Relaxed crystal structures

IrZnB (P4/nmm), relaxed in r2SCAN:
{"group": "P4/nmm", "origin": 2, "cell": {"a": 2.929, "c": 8.039}, "sites": [["B", "2a", 0.75, 0.25, 0], ["Ir", "2c", 0.25, 0.25, 0.1962], ["Zn", "2c", 0.25, 0.25, 0.5976]]}

Ir2AgZn2B2 (I4/mmm), relaxed in r2SCAN:
{"group": "I4/mmm", "cell": {"a": 2.895, "c": 20.76}, "sites": [["Ag", "2a", 0, 0, 0], ["Zn", "4e", 0, 0, 0.4097], ["Ir", "4e", 0, 0, 0.1742], ["B", "4d", 0, 0.5, 0.25]]}
